Relaxed surfaces of MgSn2O5 (Cmcm)

Miller indices refer to the conventional cell with roughly a = 4.0 Å, b = 10.5 Å, c = 10.4 Å. A slab's termination, or an adsorbate's site, needn't be the most stable one. Unless it was free, the lattice is the bulk crystal's, which may come from another functional.

A (110) slab with H added as an adsorbate (1 H, 4 Mg, 20 O and 8 Sn atoms, net moment 1 μB), relaxed in r2SCAN with the first 16 atoms held:
33
Lattice="5.523 0 0 0 10.2143 0 0 0 20.2548" pbc="T T F"
O 1.412 5.699 5.92
O 1.412 9.622 5.92
O 2.117 2.554 6.295
Mg 2.4 7.661 6.425
Sn 2.835 0.675 6.678
Sn 2.835 4.432 6.678
O 3.784 6.277 6.703
O 3.784 9.044 6.703
O 4.691 1.179 7.19
O 4.691 3.929 7.19
Sn 0.049 5.775 7.42
Sn 0.049 9.547 7.42
Mg 0.466 2.554 7.77
O 0.887 7.661 7.83
O 1.594 0.701 8.286
O 1.594 4.406 8.286
O 5.215 5.749 9.446
O 5.227 9.615 9.616
O 0.428 2.536 9.872
Mg 0.812 7.661 10.016
Sn 1.334 0.701 10.301
Sn 1.241 4.433 10.317
O 2.129 6.272 10.543
O 2.078 9.047 10.601
O 3.161 1.159 11.025
O 3.009 3.908 11.064
Sn 3.978 5.721 11.061
Mg 4.462 2.606 11.307
Sn 3.931 9.421 11.283
O 4.777 7.511 11.438
O 5.407 4.443 11.815
O 0.186 1.016 12.035
H 0.663 0.862 12.856

A (110) slab with H added as an adsorbate (1 H, 4 Mg, 20 O and 8 Sn atoms, net moment 0.4 μB), relaxed in r2SCAN with the first 16 atoms held:
33
Lattice="5.523 0 0 0 10.2143 0 0 0 20.2548" pbc="T T F"
O 1.412 5.699 5.92
O 1.412 9.622 5.92
O 2.117 2.554 6.295
Mg 2.4 7.661 6.425
Sn 2.835 0.675 6.678
Sn 2.835 4.432 6.678
O 3.784 6.277 6.703
O 3.784 9.044 6.703
O 4.691 1.179 7.19
O 4.691 3.929 7.19
Sn 0.049 5.775 7.42
Sn 0.049 9.547 7.42
Mg 0.466 2.554 7.77
O 0.887 7.661 7.83
O 1.594 0.701 8.286
O 1.594 4.406 8.286
O 5.255 5.861 9.527
O 5.256 9.462 9.524
O 0.432 2.553 9.874
Mg 0.954 7.66 9.909
Sn 1.29 0.69 10.322
Sn 1.29 4.419 10.322
O 2.185 6.27 10.59
O 2.185 9.053 10.592
O 3.075 1.236 11.012
O 3.075 3.871 11.01
Sn 4.023 9.661 11.146
Sn 4.022 5.663 11.155
Mg 4.509 2.555 11.34
O 4.846 7.67 11.677
O 5.495 0.706 11.861
O 5.498 4.397 11.862
H 5.3 7.671 12.536

A (110) slab with H added as an adsorbate (1 H, 4 Mg, 20 O and 8 Sn atoms, net moment 1 μB), relaxed in r2SCAN with the first 16 atoms held:
33
Lattice="5.523 0 0 0 10.2143 0 0 0 20.2548" pbc="T T F"
O 1.412 5.699 5.92
O 1.412 9.622 5.92
O 2.117 2.554 6.295
Mg 2.4 7.661 6.425
Sn 2.835 0.675 6.678
Sn 2.835 4.432 6.678
O 3.784 6.277 6.703
O 3.784 9.044 6.703
O 4.691 1.179 7.19
O 4.691 3.929 7.19
Sn 0.049 5.775 7.42
Sn 0.049 9.547 7.42
Mg 0.466 2.554 7.77
O 0.887 7.661 7.83
O 1.594 0.701 8.286
O 1.594 4.406 8.286
O 5.211 5.79 9.449
O 5.267 9.544 9.567
O 0.411 2.599 9.852
Mg 0.743 7.625 9.95
Sn 1.256 0.758 10.313
Sn 1.25 4.457 10.322
O 2.145 6.303 10.506
O 3.133 1.129 10.823
O 1.961 8.986 10.938
O 3.009 3.935 11.101
Sn 3.986 5.758 11.085
Mg 4.444 2.578 11.295
Sn 4.13 9.596 11.412
O 4.803 7.562 11.46
O 5.414 4.475 11.813
H 1.639 8.832 11.839
O 0.032 0.845 11.899

A (110) slab (4 Mg, 20 O and 8 Sn atoms), relaxed in r2SCAN with the first 16 atoms held:
32
Lattice="5.523 0 0 0 10.2143 0 0 0 20.2548" pbc="T T F"
O 1.412 5.699 5.92
O 1.412 9.622 5.92
O 2.117 2.554 6.295
Mg 2.4 7.661 6.425
Sn 2.835 0.675 6.678
Sn 2.835 4.432 6.678
O 3.784 6.277 6.703
O 3.784 9.044 6.703
O 4.691 1.179 7.19
O 4.691 3.929 7.19
Sn 0.049 5.775 7.42
Sn 0.049 9.547 7.42
Mg 0.466 2.554 7.77
O 0.887 7.661 7.83
O 1.594 0.701 8.286
O 1.594 4.406 8.286
O 5.233 5.809 9.47
O 5.232 9.514 9.47
O 0.416 2.553 9.925
Mg 0.836 7.66 9.988
Sn 1.254 0.667 10.335
Sn 1.254 4.439 10.334
O 2.136 6.285 10.565
O 2.136 9.035 10.564
O 3.042 1.17 11.052
O 3.042 3.936 11.052
Sn 3.992 5.782 11.078
Sn 3.991 9.54 11.078
Mg 4.426 2.553 11.33
O 4.709 7.661 11.459
O 5.414 0.592 11.835
O 5.414 4.514 11.835

A (110) slab (4 Mg, 20 O and 8 Sn atoms), relaxed in HSE06+D4 with the first 16 atoms held:
32
Lattice="5.523 0 0 0 10.2143 0 0 0 20.2548" pbc="T T F"
O 1.412 5.699 5.92
O 1.412 9.622 5.92
O 2.117 2.554 6.295
Mg 2.4 7.661 6.425
Sn 2.835 0.675 6.678
Sn 2.835 4.432 6.678
O 3.784 6.277 6.703
O 3.784 9.044 6.703
O 4.691 1.179 7.19
O 4.691 3.929 7.19
Sn 0.049 5.775 7.42
Sn 0.049 9.547 7.42
Mg 0.466 2.554 7.77
O 0.887 7.661 7.83
O 1.594 0.701 8.286
O 1.594 4.406 8.286
O 5.239 5.809 9.446
O 5.239 9.512 9.446
O 0.429 2.554 9.912
Mg 0.854 7.661 9.967
Sn 1.26 0.668 10.317
Sn 1.26 4.44 10.317
O 2.14 6.28 10.543
O 2.14 9.042 10.543
O 3.05 1.163 11.004
O 3.05 3.944 11.004
Sn 3.995 5.786 11.03
Sn 3.995 9.535 11.03
Mg 4.418 2.554 11.269
O 4.698 7.661 11.413
O 5.41 0.581 11.79
O 5.41 4.526 11.79

A (110) slab with H added as an adsorbate (1 H, 4 Mg, 20 O and 8 Sn atoms, net moment 1 μB), relaxed in HSE06+D4 with the first 16 atoms held:
33
Lattice="5.523 0 0 0 10.2143 0 0 0 20.2548" pbc="T T F"
O 1.412 5.699 5.92
O 1.412 9.622 5.92
O 2.117 2.554 6.295
Mg 2.4 7.661 6.425
Sn 2.835 0.675 6.678
Sn 2.835 4.432 6.678
O 3.784 6.277 6.703
O 3.784 9.044 6.703
O 4.691 1.179 7.19
O 4.691 3.929 7.19
Sn 0.049 5.775 7.42
Sn 0.049 9.547 7.42
Mg 0.466 2.554 7.77
O 0.887 7.661 7.83
O 1.594 0.701 8.286
O 1.594 4.406 8.286
O 5.22 5.742 9.423
O 5.227 9.62 9.581
O 0.439 2.536 9.854
Mg 0.827 7.654 9.996
Sn 1.334 0.704 10.285
Sn 1.245 4.428 10.3
O 2.131 6.261 10.521
O 2.073 9.052 10.567
O 3.162 1.151 10.978
O 3.016 3.911 11.019
Sn 3.979 5.718 11.012
Sn 3.928 9.414 11.22
Mg 4.457 2.601 11.256
O 4.764 7.507 11.383
O 5.4 4.446 11.771
O 0.187 1.026 12
H 0.649 0.865 12.824
